Relaxed surfaces of PbCa3Te4 (Pm-3m)

Miller indices refer to the conventional cell with roughly a = 6.4 Å. A slab's termination, or an adsorbate's site, needn't be the most stable one. Unless it was free, the lattice is the bulk crystal's, which may come from another functional.

A (100) slab (6 Ca, 2 Pb and 8 Te atoms), relaxed in r2SCAN+rVV10 with the first 8 atoms held:
16
Lattice="6.3972 0 0 0 6.3972 0 0 0 24.6158" pbc="T T F"
Te 0 0 10.709
Ca 3.199 0 10.709
Ca 0 3.199 10.709
Te 3.199 3.199 10.709
Pb 0 0 13.907
Te 3.199 0 13.907
Te 0 3.199 13.907
Ca 3.199 3.199 13.907
Te 3.199 0 7.525
Te 0 3.199 7.525
Pb 0 0 7.638
Ca 3.199 3.199 7.622
Ca 3.199 0 16.985
Ca 0 3.199 16.985
Te 3.199 3.199 17.135
Te 0 0 17.197

A (110) slab (9 Ca, 3 Pb and 12 Te atoms), relaxed in r2SCAN+rVV10:
24
Lattice="6.3972 0 0 0 9.047 0 0 0 28.5905" pbc="T T F"
Te 0 6.949 7.47
Ca 3.199 6.836 7.862
Te 3.199 4.495 9.746
Pb 0 4.758 9.659
Te 3.199 0.026 9.847
Ca 0 8.895 9.92
Te 0 2.215 12.009
Ca 3.199 2.254 12.02
Te 0 6.648 12.049
Ca 3.199 6.732 12.032
Pb 0 0.102 14.295
Ca 0 4.393 14.295
Te 3.199 4.479 14.295
Te 3.199 9.019 14.295
Te 0 6.648 16.542
Te 0 2.215 16.581
Ca 3.199 2.254 16.571
Ca 3.199 6.732 16.559
Te 3.199 0.026 18.744
Ca 0 8.895 18.671
Te 3.199 4.495 18.844
Pb 0 4.758 18.932
Ca 3.199 6.836 20.728
Te 0 6.949 21.121

A (310) slab (18 Ca, 6 Pb and 24 Te atoms), relaxed in r2SCAN+rVV10 with the first 20 atoms held:
48
Lattice="6.3972 0 0 0 20.2297 0 0 0 29.1808" pbc="T T F"
Pb 0 2.023 12.567
Te 3.199 2.023 12.567
Ca 0 12.138 12.567
Te 3.199 12.138 12.567
Te 0 9.103 13.579
Ca 3.199 9.103 13.579
Te 0 19.218 13.579
Ca 3.199 19.218 13.579
Ca 0 6.069 14.59
Te 3.199 6.069 14.59
Pb 0 16.184 14.59
Te 3.199 16.184 14.59
Te 0 3.034 15.602
Ca 3.199 3.034 15.602
Te 0 13.149 15.602
Ca 3.199 13.149 15.602
Ca 0 0 16.613
Te 3.199 0 16.613
Pb 0 10.115 16.613
Te 3.199 10.115 16.613
Te 0 17.288 7.57
Ca 3.199 17.013 7.847
Te 3.199 14.051 8.504
Pb 0 14.277 8.564
Te 0 11.094 9.558
Ca 3.199 11.079 9.667
Te 3.199 8.055 10.569
Ca 0 18.041 10.592
Te 3.199 18.187 10.618
Pb 0 8.154 10.654
Te 0 15.095 11.522
Ca 3.199 15.14 11.517
Te 0 5.018 11.578
Ca 3.199 5.055 11.674
Ca 3.199 17.213 17.477
Te 0 7.039 17.621
Ca 3.199 7.069 17.616
Te 0 17.248 17.692
Ca 0 14.196 18.49
Te 3.199 14.253 18.645
Te 3.199 4.086 18.701
Pb 0 4.271 18.887
Ca 3.199 11.249 19.476
Te 0 11.27 19.699
Ca 0 8.23 20.49
Te 3.199 8.344 20.623
Ca 3.199 5.436 21.394
Te 0 5.362 21.791

A (210) slab (12 Ca, 4 Pb and 16 Te atoms), relaxed in r2SCAN+rVV10 with the first 16 atoms held:
32
Lattice="6.3972 0 0 0 14.3045 0 0 0 25.0332" pbc="T T F"
Te 0 5.722 10.371
Ca 3.199 5.722 10.371
Ca 0 12.874 10.371
Te 3.199 12.874 10.371
Pb 0 2.861 11.801
Te 3.199 2.861 11.801
Te 0 10.013 11.801
Ca 3.199 10.013 11.801
Te 0 0 13.232
Ca 3.199 0 13.232
Ca 0 7.152 13.232
Te 3.199 7.152 13.232
Te 0 4.291 14.662
Ca 3.199 4.291 14.662
Pb 0 11.444 14.662
Te 3.199 11.444 14.662
Te 3.199 4.225 7.522
Te 0 11.535 7.474
Ca 0 4.131 7.795
Ca 3.199 11.285 7.773
Te 0 1.341 8.943
Te 3.199 8.567 8.975
Pb 0 8.839 8.967
Ca 3.199 1.559 9.051
Ca 0 1.346 15.985
Te 3.199 1.493 16.046
Ca 3.199 8.406 16.01
Te 0 8.576 16.102
Ca 3.199 13.075 17.248
Pb 0 5.833 17.318
Te 3.199 5.743 17.474
Te 0 12.93 17.51
